Relaxed point defects in Ag7Nb8O24 (Pm)

Each is one defect in a periodic cell, named by the atoms that it adds and removes. Nearby atoms may have rearranged, and its site needn't be the most stable one. Unless it was free, the lattice is the bulk crystal's, which may come from another functional.

One O vacancy (Ag14Nb16O47), relaxed in r2SCAN:
77
Lattice="-0.057 7.7536 -7.8383 7.9466 -7.7536 -0.0539 15.7792 -15.5071 -15.7845" pbc="T T T"
O 19.737 -13.227 -21.951
Nb 13.679 -5.762 -21.526
O 15.751 -9.409 -21.446
O 18.072 -13.781 -19.724
Ag 15.793 -11.477 -19.679
O 13.479 -6.045 -19.677
Ag 19.751 -15.549 -19.537
O 17.495 -11.641 -18.01
O 15.765 -9.48 -17.919
Nb 17.895 -13.483 -17.625
Nb 13.931 -9.641 -17.628
O 17.991 -15.5 -17.524
O 13.526 -7.752 -17.488
O 11.806 -5.524 -17.537
O 22.061 -21.093 -15.813
Ag 19.958 -19.332 -15.836
O 13.999 -9.943 -15.75
O 17.732 -13.324 -15.707
Ag 11.848 -7.587 -15.749
O 9.584 -2.199 -15.72
Ag 15.814 -11.6 -15.644
O 18.152 -15.454 -14.098
O 13.488 -7.702 -14.076
O 19.786 -17.749 -14.02
Nb 17.976 -17.361 -13.784
Nb 17.49 -13.588 -13.709
Nb 13.96 -9.556 -13.72
O 9.572 -3.925 -13.562
O 7.858 -1.644 -13.56
O 15.718 -13.968 -13.514
O 14.101 -11.649 -13.544
O 18.027 -17.243 -11.886
O 13.586 -9.485 -11.854
O 10.252 -5.971 -11.906
Ag 7.92 -3.714 -11.782
O 5.593 1.734 -11.846
Ag 16.004 -15.576 -11.732
Ag 11.942 -11.532 -11.718
Ag 11.869 -7.753 -11.676
O 14.059 -11.647 -10.161
O 15.838 -13.818 -10.128
O 9.639 -3.879 -10.148
O 7.882 -1.718 -10.03
Nb 14.031 -13.546 -9.808
O 11.848 -9.981 -9.65
Nb 9.994 -9.674 -9.711
O 10.086 -7.752 -9.685
Nb 10.002 -5.728 -9.719
Nb 6.048 -1.885 -9.725
O 5.648 0.002 -9.62
O 3.919 2.178 -9.562
O 13.966 -13.335 -7.882
O 9.631 -5.566 -7.89
O 6.122 -2.205 -7.865
Ag 3.957 0.03 -7.91
Ag 12.043 -11.74 -7.75
O 1.712 5.564 -7.82
Ag 7.912 -3.848 -7.749
O 10.253 -7.75 -6.222
O 5.603 0.003 -6.181
O 11.893 -10.068 -6.138
Nb 10.08 -9.617 -5.899
Nb 6.257 -5.852 -5.792
Nb 6.069 -1.813 -5.831
Nb 2.086 2.012 -5.789
O 8.03 -6.199 -5.65
O 6.165 -3.936 -5.696
O 1.694 3.866 -5.636
O 10.131 -9.487 -4.002
O 5.703 -1.747 -3.96
Ag 8.179 -7.807 -3.852
Ag 4.052 -3.92 -3.933
O 6.134 -3.894 -2.281
O 7.98 -6.062 -2.239
Nb 6.163 -5.793 -1.895
O 3.956 -2.194 -1.798
Nb 2.098 -1.923 -1.823
